Relaxed surfaces of Zr4Zn2O (C2/m)

Miller indices refer to the conventional cell with roughly a = 11.3 Å, b = 3.4 Å, c = 8.0 Å, beta = 125.2°. A slab's termination, or an adsorbate's site, needn't be the most stable one. Unless it was free, the lattice is the bulk crystal's, which may come from another functional.

A (31-1) slab with H added as an adsorbate (1 H, 4 O, 8 Zn and 16 Zr atoms), relaxed in RPBE with the first 14 atoms held:
29
Lattice="6.8846 0 0 2.1092 7.332 0 0 0 23.566" pbc="T T F"
Zn 6.562 5.993 6.29
Zr 6.825 0.138 6.619
O 0.892 2.135 6.622
Zr 5.57 3.113 6.862
Zr 2.925 1.137 7.079
Zr 1.781 4.134 7.066
Zn 4.176 5.644 7.167
Zn 5.21 0.685 8.765
Zr 0.704 2.171 9.052
Zr 6.375 5.167 9.095
O 1.691 4.25 9.289
Zr 3.764 3.163 9.384
Zr 2.653 6.289 9.481
Zn 2.943 0.358 9.823
Zn 6.023 2.881 11.284
Zr 5.186 0.079 11.64
Zr 1.55 4.283 11.574
O 2.469 6.325 11.799
Zr 4.685 5.41 11.938
Zr 1.372 1.047 12.037
Zn 3.747 2.556 12.32
Zn 6.839 4.853 13.832
Zr 2.278 6.465 14.034
Zr 5.992 2.025 14.053
Zr 3.416 0.126 14.259
O 1.264 1.089 14.443
Zr 2.091 3.104 14.447
Zn 4.464 4.577 14.696
H 5.465 0.266 15.075

A (31-1) slab with H added as an adsorbate (1 H, 4 O, 8 Zn and 16 Zr atoms), relaxed in RPBE with the first 14 atoms held:
29
Lattice="6.8846 0 0 2.1092 7.332 0 0 0 23.566" pbc="T T F"
Zn 6.562 5.993 6.29
Zr 6.825 0.138 6.619
O 0.892 2.135 6.622
Zr 5.57 3.113 6.862
Zr 2.925 1.137 7.079
Zr 1.781 4.134 7.066
Zn 4.176 5.644 7.167
Zn 5.21 0.685 8.765
Zr 0.704 2.171 9.052
Zr 6.375 5.167 9.095
O 1.691 4.25 9.289
Zr 3.764 3.163 9.384
Zr 2.653 6.289 9.481
Zn 2.943 0.358 9.823
Zn 6.028 2.856 11.283
Zr 1.527 4.271 11.589
Zr 5.181 0.047 11.675
O 2.482 6.31 11.789
Zr 1.344 1.048 12.022
Zr 4.67 5.372 11.975
Zn 3.729 2.51 12.219
Zn 6.902 4.886 13.928
Zr 2.371 6.444 14.016
Zr 5.94 2.11 14.067
Zr 3.383 0.128 14.21
O 1.11 1.118 14.428
Zr 2.211 3.051 14.433
Zn 4.505 4.707 14.756
H 4.011 1.911 15.114

A (31-1) slab with N added as an adsorbate (1 N, 4 O, 8 Zn and 16 Zr atoms), relaxed in RPBE with the first 14 atoms held:
29
Lattice="6.8846 0 0 2.1092 7.332 0 0 0 23.566" pbc="T T F"
Zn 6.562 5.993 6.29
Zr 6.825 0.138 6.619
O 0.892 2.135 6.622
Zr 5.57 3.113 6.862
Zr 2.925 1.137 7.079
Zr 1.781 4.134 7.066
Zn 4.176 5.644 7.167
Zn 5.21 0.685 8.765
Zr 0.704 2.171 9.052
Zr 6.375 5.167 9.095
O 1.691 4.25 9.289
Zr 3.764 3.163 9.384
Zr 2.653 6.289 9.481
Zn 2.943 0.358 9.823
Zn 6.008 2.793 11.267
Zr 1.501 4.272 11.561
O 2.485 6.33 11.772
Zr 7.227 7.316 11.786
Zr 1.381 1.07 12.006
Zr 4.66 5.381 11.954
Zn 3.731 2.578 12.27
Zn 6.829 4.854 13.848
Zr 2.331 6.437 13.983
N 5.266 0.159 14.118
Zr 6.006 2.11 14.059
Zr 3.226 0.112 14.362
O 1.152 1.182 14.449
Zr 2.174 3.14 14.436
Zn 4.496 4.603 14.836

A (31-1) slab with N added as an adsorbate (1 N, 4 O, 8 Zn and 16 Zr atoms), relaxed in RPBE with the first 14 atoms held:
29
Lattice="6.8846 0 0 2.1092 7.332 0 0 0 23.566" pbc="T T F"
Zn 6.562 5.993 6.29
Zr 6.825 0.138 6.619
O 0.892 2.135 6.622
Zr 5.57 3.113 6.862
Zr 2.925 1.137 7.079
Zr 1.781 4.134 7.066
Zn 4.176 5.644 7.167
Zn 5.21 0.685 8.765
Zr 0.704 2.171 9.052
Zr 6.375 5.167 9.095
O 1.691 4.25 9.289
Zr 3.764 3.163 9.384
Zr 2.653 6.289 9.481
Zn 2.943 0.358 9.823
Zn 6.03 2.854 11.283
Zr 1.536 4.278 11.581
Zr 5.173 0.037 11.679
O 2.493 6.312 11.795
Zr 4.661 5.36 11.939
Zr 1.353 1.036 12.026
Zn 3.693 2.5 12.156
Zn 6.915 4.939 13.917
Zr 2.376 6.475 14.02
Zr 5.908 2.161 14.059
Zr 3.45 0.233 14.29
O 1.113 1.165 14.418
Zr 2.237 3.048 14.538
Zn 4.549 4.827 14.819
N 4.045 2.151 15.026

A (31-1) slab with H added as an adsorbate (1 H, 3 O, 6 Zn and 12 Zr atoms), relaxed in RPBE with the first 11 atoms held:
22
Lattice="6.8846 0 0 2.1092 7.332 0 0 0 21.048" pbc="T T F"
Zn 6.563 5.951 6.237
Zr 6.812 0.12 6.602
O 0.884 2.119 6.644
Zr 5.559 3.068 6.875
Zr 2.87 1.099 7.108
Zr 1.788 4.085 7.079
Zn 4.174 5.599 7.07
Zn 5.182 0.695 8.674
Zr 6.379 5.241 9.07
Zr 0.631 2.167 9.159
O 1.671 4.227 9.274
Zr 2.709 6.276 9.404
Zr 3.834 3.214 9.461
Zn 2.934 0.429 9.886
Zn 6.001 2.791 11.418
Zr 1.457 4.4 11.489
Zr 7.33 7.288 11.486
Zr 4.695 5.395 11.719
Zr 1.262 0.999 11.936
O 2.529 6.318 11.914
Zn 3.622 2.496 12.238
H 6.742 5.541 12.511

A (31-1) slab with H added as an adsorbate (1 H, 3 O, 6 Zn and 12 Zr atoms), relaxed in RPBE with the first 11 atoms held:
22
Lattice="6.8846 0 0 2.1092 7.332 0 0 0 21.048" pbc="T T F"
Zn 6.563 5.951 6.237
Zr 6.812 0.12 6.602
O 0.884 2.119 6.644
Zr 5.559 3.068 6.875
Zr 2.87 1.099 7.108
Zr 1.788 4.085 7.079
Zn 4.174 5.599 7.07
Zn 5.182 0.695 8.674
Zr 6.379 5.241 9.07
Zr 0.631 2.167 9.159
O 1.671 4.227 9.274
Zr 2.688 6.281 9.392
Zr 3.833 3.183 9.488
Zn 2.922 0.391 9.789
Zr 5.173 0.056 11.506
Zn 6.07 2.844 11.496
Zr 1.544 4.389 11.481
Zr 4.678 5.422 11.678
Zr 1.4 0.981 11.935
O 2.414 6.366 11.88
Zn 3.668 2.662 12.29
H 5.339 7.182 12.604

A (31-1) slab with OH added as an adsorbate (1 H, 4 O, 6 Zn and 12 Zr atoms), relaxed in RPBE with the first 11 atoms held:
23
Lattice="6.8846 0 0 2.1092 7.332 0 0 0 21.048" pbc="T T F"
Zn 6.563 5.951 6.237
Zr 6.812 0.12 6.602
O 0.884 2.119 6.644
Zr 5.559 3.068 6.875
Zr 2.87 1.099 7.108
Zr 1.788 4.085 7.079
Zn 4.174 5.599 7.07
Zn 5.182 0.695 8.674
Zr 6.379 5.241 9.07
Zr 0.631 2.167 9.159
O 1.671 4.227 9.274
Zr 2.707 6.267 9.392
Zr 3.834 3.21 9.459
Zn 2.932 0.425 9.887
Zn 5.962 2.739 11.377
Zr 1.442 4.361 11.492
Zr 7.324 7.295 11.479
Zr 4.69 5.397 11.748
Zr 1.245 0.99 11.925
O 2.565 6.288 11.885
Zn 3.595 2.481 12.25
O 6.764 5.529 12.839
H 6.834 5.551 13.808

A (111) slab (8 O, 16 Zn and 32 Zr atoms), relaxed in r2SCAN:
56
Lattice="5.8539 0 0 1.003 15.8549 0 0 0 25.5905" pbc="T T F"
O 6.553 15.771 7.818
Zr 3.932 1.107 8.339
Zn 5.694 11.287 8.277
Zn 2.254 3.413 8.353
Zr 1.468 9.015 8.374
Zr 6.362 13.984 8.777
Zr 3.051 6.115 8.859
Zr 5.377 3.839 9.112
Zr 2.99 11.748 9.136
Zn 6.026 6.615 9.163
Zr 0.907 0.9 9.292
Zn 3.589 14.562 9.306
Zr 4.364 8.897 9.48
O 4.854 1.844 10.161
O 2.434 9.815 10.193
Zn 1.361 5.075 10.846
Zr 2.996 2.836 10.944
Zr 6.4 10.77 10.929
Zn 4.749 13.023 10.947
Zr 1.938 7.831 11.238
Zr 5.382 15.767 11.329
Zr 4.474 5.659 11.529
Zr 1.994 13.593 11.563
Zn 1.595 0.536 12.022
Zr 5.806 2.766 11.986
Zn 5.005 8.498 12.12
Zr 3.347 10.684 12.071
O 3.911 3.739 12.783
O 1.455 11.667 12.808
Zr 2.019 4.722 13.52
Zn 6.214 6.908 13.471
Zr 5.413 12.639 13.605
Zn 3.771 14.87 13.568
Zr 3.371 1.812 14.028
Zr 0.892 9.746 14.061
Zr 0.987 15.494 14.261
Zr 3.427 7.575 14.353
Zn 0.616 2.383 14.643
Zr 2.369 12.57 14.646
Zr 4.82 4.636 14.662
Zn 4.005 10.331 14.744
O 2.931 5.591 15.397
O 6.366 13.562 15.429
Zr 1.002 6.509 16.11
Zn 1.777 0.844 16.284
Zr 4.458 14.506 16.298
Zn 5.194 8.791 16.427
Zr 2.375 3.657 16.455
Zr 5.842 11.567 16.479
Zr 2.315 9.291 16.731
Zr 4.857 1.422 16.814
Zr 3.898 6.391 17.217
Zn 3.111 11.993 17.237
Zn 5.525 4.119 17.313
Zr 1.434 14.299 17.251
O 5.67 15.489 17.772

A (11-2) slab (10 O, 20 Zn and 40 Zr atoms), relaxed in r2SCAN:
70
Lattice="5.8539 0 0 1.0243 16.5487 0 0 0 27.6831" pbc="T T F"
O 1.02 16.419 7.8
Zn 3.265 2.063 8.34
Zn 3.718 10.267 8.343
Zr 4.848 4.554 8.708
Zr 4.501 7.677 8.677
Zr 5.246 12.826 8.73
Zr 5.054 15.98 8.653
Zr 0.513 1.535 8.938
Zr 1.963 14.9 8.871
Zr 1.489 6.686 8.999
Zr 0.873 9.834 9.094
Zn 2.034 4.007 9.233
Zn 2.472 12.205 9.278
O 5.414 6.271 10.091
O 5.915 14.547 10.093
Zn 2.312 0.2 10.678
Zn 2.853 8.505 10.71
Zr 3.96 2.618 10.968
Zr 4.424 10.895 11.028
Zr 3.493 5.811 11.208
Zr 4.006 14.095 11.235
Zr 0.464 4.736 11.437
Zr 5.911 8 11.516
Zr 0.948 13.02 11.459
Zr 6.447 16.246 11.533
Zn 1.153 2.075 11.764
Zn 1.642 10.356 11.834
O 4.428 4.259 12.589
O 4.923 12.555 12.628
Zn 1.809 6.4 13.364
Zn 2.315 14.675 13.365
Zr 2.924 0.518 13.507
Zr 3.438 8.82 13.541
Zr 2.535 3.744 13.7
Zr 3.028 12.042 13.752
Zr 5.32 2.692 13.932
Zr 5.814 10.991 13.983
Zr 4.91 5.915 14.142
Zr 5.425 14.217 14.176
Zn 0.18 0.06 14.318
Zn 0.685 8.335 14.319
O 3.426 2.18 15.055
O 3.921 10.476 15.094
Zn 0.852 4.379 15.849
Zn 1.342 12.66 15.919
Zr 1.546 1.715 16.224
Zr 2.437 6.735 16.167
Zr 2.03 9.999 16.247
Zr 2.926 15.037 16.15
Zr 4.342 0.64 16.448
Zr 4.856 8.924 16.475
Zr 3.924 3.839 16.655
Zr 4.388 12.117 16.715
Zn 5.495 6.23 16.973
Zn 6.037 14.535 17.005
O 2.433 0.187 17.59
O 2.934 8.463 17.592
Zn 5.876 2.529 18.405
Zn 6.314 10.728 18.45
Zr 1.622 4.9 18.589
Zr 1.006 8.049 18.685
Zr 1.981 13.2 18.745
Zr 1.556 16.384 18.812
Zr 3.102 1.909 18.953
Zr 3.847 7.057 19.006
Zr 3.5 10.18 18.975
Zr 4.319 15.304 19.03
Zn 4.63 4.467 19.34
Zn 5.083 12.672 19.343
O 2.499 14.865 19.883

A (112) slab (5 O, 10 Zn and 20 Zr atoms), relaxed in r2SCAN:
35
Lattice="5.8539 0 0 2.4492 10.1485 0 0 0 24.2696" pbc="T T F"
Zr 0.646 1.405 7.61
Zr 7.919 8.683 7.814
Zn 7.152 5.898 7.891
Zn 4.954 9.455 7.989
O 4.816 2.471 8.216
Zr 2.99 3.615 8.496
Zr 4.411 6.627 8.562
Zr 4.329 0.873 9.645
Zr 5.803 3.855 9.56
Zn 6.191 8.261 9.955
Zn 1.631 1.695 10.121
O 3.885 4.971 10.056
Zr 2.026 6.129 10.532
Zr 3.489 9.036 10.493
Zr 3.385 3.431 11.712
Zr 4.802 6.326 11.658
Zn 2.766 0.641 12.041
O 2.916 7.487 12.135
Zn 6.472 4.184 12.228
Zr 5.853 1.394 12.557
Zr 6.884 8.647 12.611
Zr 3.807 8.844 13.738
Zr 2.344 5.938 13.777
Zn 1.752 3.13 14.149
O 7.801 10.003 14.214
Zn 5.496 6.713 14.315
Zr 4.908 3.953 14.625
Zr 3.434 0.97 14.71
Zr 7.276 8.347 15.708
Zr 0.394 1.21 15.773
O 4.421 2.354 16.053
Zn 6.732 5.519 16.28
Zn 4.534 9.076 16.379
Zr 3.767 6.291 16.456
Zr 2.737 3.42 16.66

A (10-2) slab (6 O, 12 Zn and 24 Zr atoms), relaxed in r2SCAN with the first 16 atoms held:
42
Lattice="3.3859 0 0 0 18.9512 0 0 0 26.2557" pbc="T T F"
Zr 0 0.279 11.097
Zr 0 12.197 11.33
O 1.693 13.685 11.502
Zr 0 15.172 11.674
Zr 0 8.139 11.907
Zn 0 3.276 12.305
Zn 1.693 10.409 12.613
Zr 1.693 5.546 13.011
Zr 1.693 17.464 13.244
O 0 0 13.416
Zr 1.693 1.487 13.589
Zr 1.693 13.405 13.822
Zn 1.693 8.543 14.22
Zn 0 15.675 14.528
Zr 0 10.812 14.926
Zr 0 3.779 15.159
O 1.693 3.146 7.65
Zr 0 1.671 7.773
Zr 0 4.613 7.924
Zr 0 16.57 8.238
Zn 0 11.948 8.499
Zn 1.693 18.785 8.781
Zr 1.693 14.104 9.222
Zr 1.693 6.914 9.455
O 0 8.43 9.568
Zr 1.693 9.931 9.737
Zr 1.693 2.934 10.021
Zn 1.693 16.965 10.451
Zn 0 5.179 10.73
O 1.693 5.268 15.324
Zr 0 6.776 15.532
Zr 0 18.658 15.735
Zn 0 13.879 16.161
Zn 1.693 1.969 16.438
Zr 1.693 16.128 16.736
Zr 1.693 9.058 17.136
Zr 1.693 12.045 17.166
O 0 10.566 17.281
Zr 1.693 4.803 17.617
Zn 1.693 18.874 18.015
Zn 0 6.993 18.335
Zr 0 2.42 18.64

A (31-3) slab (6 O, 12 Zn and 24 Zr atoms), relaxed in r2SCAN:
42
Lattice="7.5628 0 0 2.6702 7.8484 0 0 0 26.3309" pbc="T T F"
Zr 2.432 6.345 7.686
Zn 3.214 1.3 7.768
Zr 7.97 1.688 7.771
Zn 2.426 3.629 8.199
O 7.975 6.464 8.174
Zr 5.799 6.498 8.427
Zr 5.182 3.292 8.6
Zr 5.658 0.32 9.51
Zr 7.94 4.82 9.609
Zn 3.768 7.814 9.782
O 5.701 4.995 10.053
Zr 3.453 5.171 10.438
Zr 3.05 1.962 10.538
Zn 7.672 2.159 10.458
Zr 6.065 6.676 11.628
Zr 5.609 3.487 11.71
Zn 8.934 6.41 11.846
O 3.413 3.627 12.154
Zn 5.416 0.793 12.391
Zr 0.738 0.472 12.64
Zr 8.776 3.747 12.555
Zr 3.811 5.303 13.691
Zr 3.336 2.028 13.776
Zn 6.696 4.981 13.94
O 1.136 2.147 14.177
Zn 5.848 7.213 14.485
Zr 6.503 2.288 14.621
Zr 8.718 6.947 14.703
Zr 1.5 3.812 15.793
Zr 1.096 0.603 15.893
Zn 4.441 3.615 15.873
O 6.411 0.779 16.278
Zn 3.452 5.809 16.549
Zr 4.172 0.955 16.722
Zr 6.455 5.455 16.821
Zr 6.93 2.483 17.73
Zr 8.983 7.125 17.904
Zn 2.123 2.146 18.132
O 6.807 7.159 18.157
Zr 4.142 4.087 18.56
Zn 8.898 4.475 18.563
Zr 4.787 7.278 18.644

A (310) slab (5 O, 10 Zn and 20 Zr atoms), relaxed in r2SCAN:
35
Lattice="7.5628 0 0 3.4117 7.176 0 0 0 25.3746" pbc="T T F"
Zn 4.098 5.608 7.802
Zr 8.792 5.434 7.856
Zr 2.897 2.888 8.108
O 8.281 3.201 8.109
Zn 5.014 1.078 8.447
Zr 6.109 3.684 8.361
Zr 7.871 1.077 8.918
Zr 6.502 6.497 9.648
Zn 9.306 6.667 10.246
Zr 8.28 3.838 10.399
O 6.027 4.341 10.44
Zr 3.784 4.791 10.422
Zn 2.794 2.007 10.642
Zr 5.687 2.136 11.109
Zr 0.763 0.458 12.112
Zn 3.709 0.434 12.272
Zr 5.943 4.998 12.546
O 3.757 5.405 12.687
Zr 9.133 5.812 12.828
Zn 7.955 3.2 13.103
Zr 3.339 3.177 13.263
Zr 5.978 1.498 14.265
Zn 1.308 1.628 14.732
O 9.049 6.469 14.935
Zr 3.729 6.019 14.953
Zr 6.797 6.972 14.976
Zn 5.77 4.144 15.128
Zr 8.574 4.313 15.727
Zr 3.794 2.558 16.457
Zn 6.651 2.556 16.927
Zr 8.968 7.127 17.014
O 3.384 0.433 17.265
Zr 1.205 0.746 17.266
Zr 6.284 5.376 17.519
Zn 3.416 5.202 17.572

A (51-1) slab (12 O, 24 Zn and 48 Zr atoms), relaxed in r2SCAN:
84
Lattice="8.637 0 0 -3.9743 15.9112 0 0 0 25.7286" pbc="T T F"
O 0.309 0.461 7.629
Zr 2.14 1.32 8.014
Zr 7.419 1.776 7.975
Zr 1.032 9.64 7.987
Zr 4.319 9.291 8.195
Zn 4.825 0.607 8.366
Zn -1.572 8.558 8.403
Zn 7.382 4.476 8.536
Zn 1.173 12.308 8.585
Zr 4.694 3.388 8.945
Zr -1.517 11.312 8.976
O 3.562 5.302 9.193
O -2.65 13.248 9.158
Zr 1.635 4.166 9.301
Zr 4.051 12.137 9.268
Zr 5.452 6.586 9.539
Zr -3.798 15.204 9.477
Zr 2.504 7.266 9.626
Zr -0.765 14.511 9.565
Zn -0.281 6.353 9.858
Zn 2.095 14.273 9.861
Zn 2.493 9.985 10.296
Zn 0.211 1.969 10.357
Zr 6.231 0.99 10.705
Zr -0.11 8.948 10.752
Zr 3.006 1.669 10.927
Zr 5.314 9.647 11.015
O 4.984 2.831 11.108
O -1.32 10.801 11.132
Zr 6.987 4.074 11.3
Zr 0.684 12.047 11.34
Zr 3.813 4.735 11.448
Zr -2.473 12.726 11.464
Zn 1.127 3.587 11.988
Zn 3.442 11.575 11.95
Zn -2.513 15.446 11.961
Zn 3.841 7.431 12.071
Zr 1.14 6.336 12.385
Zr 3.471 14.295 12.382
Zr 6.674 7.079 12.581
Zr 0.339 15.039 12.591
O 6.306 0.302 12.84
O 0.016 8.261 12.889
Zr -0.353 1.485 13.148
Zr 2.008 9.436 13.138
Zr 5.181 2.228 13.344
Zr -1.125 10.18 13.347
Zn 2.48 1.132 13.657
Zn 5.194 4.977 13.74
Zn 4.859 9.029 13.767
Zn -1.096 12.9 13.778
Zr 2.508 3.828 14.281
Zr 4.82 11.749 14.264
Zr -0.666 4.49 14.429
Zr 1.663 12.428 14.389
O 1.337 5.733 14.62
O 3.666 13.674 14.596
Zr -2.968 14.828 14.713
Zr 3.316 6.895 14.801
Zr 0.09 7.574 15.024
Zr 2.457 15.527 14.976
Zn 6.11 6.595 15.372
Zn -0.147 14.49 15.432
Zn 6.602 2.211 15.87
Zn 0.251 10.202 15.867
Zr 3.817 1.298 16.103
Zr 0.869 1.978 16.189
Zr 3.111 9.964 16.163
Zr 6.144 9.271 16.251
Zr 4.686 4.398 16.428
O 2.759 3.261 16.535
Zr -1.704 12.338 16.461
O 4.997 11.227 16.571
Zr 1.627 5.176 16.784
Zr 3.864 13.163 16.752
Zn 1.174 12.167 17.144
Zn 7.576 4.088 17.193
Zn 7.893 0.006 17.325
Zn 1.496 7.957 17.363
Zr -1.973 15.184 17.533
Zr 4.181 7.244 17.715
Zr 1.314 14.835 17.742
Zr -1.098 6.788 17.754
O 6.012 8.102 18.1

A (10-2) slab (6 O, 12 Zn and 24 Zr atoms), relaxed in r2SCAN:
42
Lattice="3.3859 0 0 0 18.9512 0 0 0 26.7963" pbc="T T F"
Zn 0 3.559 7.587
Zr 1.693 5.658 8.376
O 0 18.912 8.607
Zr 1.693 1.495 8.749
Zr 1.693 17.441 8.735
Zr 1.693 13.325 9.193
Zn 1.693 8.612 9.313
Zn 0 15.55 9.651
Zr 0 10.828 10.174
Zr 0 3.751 10.39
O 1.693 5.252 10.608
Zr 0 6.787 10.692
Zr 0 18.7 10.952
Zn 0 13.778 11.38
Zn 1.693 1.981 11.631
Zr 1.693 16.069 11.958
Zr 1.693 9.058 12.305
O 0 10.529 12.503
Zr 1.693 12.009 12.635
Zr 1.693 4.969 12.864
Zn 1.693 0.153 13.261
Zn 0 7.228 13.536
Zr 0 2.412 13.932
Zr 0 14.324 14.161
O 1.693 15.803 14.293
Zr 0 17.275 14.491
Zr 0 10.264 14.838
Zn 0 5.4 15.165
Zn 1.693 12.554 15.417
Zr 1.693 7.632 15.844
Zr 1.693 0.594 16.104
O 0 2.129 16.188
Zr 1.693 3.63 16.407
Zr 1.693 15.504 16.622
Zn 1.693 10.782 17.146
Zn 0 17.72 17.484
Zr 0 13.007 17.603
Zr 0 5.886 18.047
Zr 0 8.891 18.061
O 1.693 7.42 18.19
Zr 0 1.723 18.421
Zn 1.693 3.822 19.209

A (111) slab (4 O, 8 Zn and 16 Zr atoms), relaxed in r2SCAN with the first 11 atoms held:
28
Lattice="5.8539 0 0 -2.4254 7.9274 0 0 0 24.8287" pbc="T T F"
Zr 3.388 1.792 10.573
Zr 3.424 7.556 10.846
Zn 0.626 2.422 11.272
Zr -1.054 4.634 11.254
O 2.916 5.609 12.033
Zn 1.779 0.868 12.795
Zr 1.032 6.584 12.813
Zr 2.409 3.661 13.221
Zr 4.87 1.499 13.494
Zn -0.354 4.292 13.919
Zr 3.821 6.504 13.901
Zn 1.295 5.291 7.529
Zr 2.87 2.956 7.64
Zr 4.438 0.038 8.144
Zr -1.451 5.718 8.353
Zn 1.562 0.584 8.502
Zr -0.088 2.865 8.658
O 3.847 3.754 9.425
Zr 1.977 4.731 10.16
Zn 0.318 6.977 10.161
O 1.959 7.489 14.668
Zr 2.483 0.52 15.52
Zn 0.805 2.709 15.514
Zr 1.43 5.499 15.699
Zr 3.885 3.283 16.038
Zr 5.305 0.312 16.494
Zn -1.253 5.996 16.511
O 3.696 1.502 17.007

A (203) slab (14 O, 28 Zn and 56 Zr atoms), relaxed in r2SCAN:
98
Lattice="6.7718 0 0 1.6929 22.3732 0 0 0 26.3535" pbc="T T F"
O 1.692 22.267 7.81
Zn 1.688 13.423 7.873
Zn 5.085 13.427 7.871
Zr 3.358 21.116 8.238
Zr 6.801 21.115 8.248
Zr 1.682 6.383 8.301
Zr 5.088 6.404 8.307
Zr 5.08 18.362 8.404
Zr 1.693 18.505 8.479
Zn 1.883 3.452 8.681
Zn 4.895 3.467 8.685
Zr 5.071 10.438 8.956
Zr 1.701 10.451 8.95
O 3.339 17.087 9.081
O 6.82 17.084 9.078
Zr 6.774 1.173 9.449
Zn 3.371 8.295 9.367
Zn 6.786 8.317 9.358
Zr 3.386 0.971 9.613
Zr 1.694 15.749 9.799
Zr 5.079 15.756 9.752
Zr 3.382 12.916 9.957
Zr 6.776 12.913 9.957
Zn 5.069 20.484 10.325
Zr 6.774 4.972 10.372
Zr 3.383 5.081 10.407
Zn 1.705 20.477 10.386
O 1.691 11.687 10.899
O 5.082 11.691 10.899
Zn 1.765 2.762 11.128
Zn 5.009 2.755 11.123
Zr 3.412 18.2 11.126
Zr 6.748 18.204 11.12
Zr 1.676 7.588 11.528
Zr 5.096 7.603 11.509
Zr 3.387 10.368 11.599
Zr 6.771 10.358 11.591
Zn 3.4 15.05 11.92
Zn 6.758 15.048 11.919
Zr 3.359 22.135 12.012
Zr 6.8 22.126 12.009
O 3.384 6.306 12.329
O 6.773 6.276 12.3
Zn 1.691 19.901 12.733
Zn 5.081 19.928 12.713
Zr 1.693 12.836 12.838
Zr 5.079 12.827 12.836
Zr 1.691 4.972 13.141
Zr 5.079 4.992 13.078
Zr 6.774 2.228 13.213
Zr 3.386 2.207 13.275
Zr 1.693 16.737 13.515
Zr 5.079 16.745 13.518
Zn 5.077 9.644 13.64
Zn 1.695 9.672 13.621
O 5.081 0.894 14.024
O 1.692 0.923 14.053
Zr 3.358 7.447 14.344
Zr 6.799 7.438 14.342
Zn 3.4 14.525 14.434
Zn 6.758 14.523 14.433
Zr 3.386 19.214 14.763
Zr 6.771 19.204 14.755
Zr 1.71 21.985 14.825
Zr 5.062 21.969 14.844
Zn 3.456 4.444 15.23
Zn 6.7 4.437 15.225
Zr 3.41 11.369 15.233
Zr 6.746 11.373 15.228
O 1.695 17.885 15.454
O 5.076 17.881 15.454
Zr 5.082 2.118 15.947
Zr 1.691 2.227 15.982
Zn 1.681 9.096 15.967
Zn 5.089 9.088 16.029
Zr 3.381 16.659 16.396
Zr 6.775 16.657 16.397
Zr 1.692 13.823 16.554
Zr 5.078 13.817 16.602
Zr 5.079 6.228 16.74
Zr 1.691 6.026 16.905
Zn 3.371 21.256 16.996
Zn 6.787 21.277 16.987
O 3.338 12.488 17.276
O 6.819 12.486 17.272
Zr 1.685 19.122 17.403
Zr 5.087 19.134 17.397
Zn 3.57 3.732 17.668
Zn 6.582 3.748 17.672
Zr 1.692 11.068 17.874
Zr 5.078 11.21 17.949
Zr 3.377 0.795 18.046
Zr 6.782 0.817 18.053
Zr 3.357 8.457 18.106
Zr 6.799 8.457 18.116
O 1.693 7.306 18.544
Zn 1.698 16.149 18.481
Zn 5.073 16.146 18.483

A (311) slab (6 O, 12 Zn and 24 Zr atoms), relaxed in r2SCAN:
42
Lattice="7.5628 0 0 1.1379 8.5618 0 0 0 26.2656" pbc="T T F"
Zn 4.153 7.219 7.562
Zr 2.823 1.491 8.077
Zr 2.735 4.636 8.407
Zr 6.102 5.429 8.473
O 8.179 4.787 8.555
Zn 0.635 0.09 9.212
Zn 4.947 2.98 9.212
Zr 5.307 0.007 9.263
Zr 7.936 2.903 9.637
Zr 3.768 7.007 10.24
Zr 8.252 6.134 10.339
O 5.998 6.571 10.327
Zr 3.075 1.602 11.048
Zn 2.778 4.449 11.134
Zn 5.907 1.818 11.299
Zr 5.672 4.627 11.531
Zr 0.405 0.117 12.091
Zr 5.959 7.744 12.242
O 3.741 8.192 12.192
Zr 0.796 3.23 12.875
Zn 7.992 6.084 13.077
Zn 3.672 3.407 13.188
Zr 3.306 6.261 13.39
Zr 5.705 1.747 14.024
O 0.36 1.299 14.073
Zr 2.559 0.813 14.174
Zr 5.992 4.865 14.734
Zn 5.757 7.674 14.967
Zn 1.324 5.043 15.132
Zr 8.59 7.89 15.217
O 5.666 2.921 15.938
Zr 3.413 3.358 15.927
Zr 0.333 2.484 16.025
Zr 3.728 6.589 16.629
Zr 5.22 0.923 17.003
Zn 2.329 0.839 17.053
Zn 6.717 6.511 17.053
O 3.486 4.704 17.711
Zr 5.562 4.063 17.793
Zr 1.367 4.856 17.859
Zr 1.279 8.001 18.189
Zn 7.512 2.272 18.704
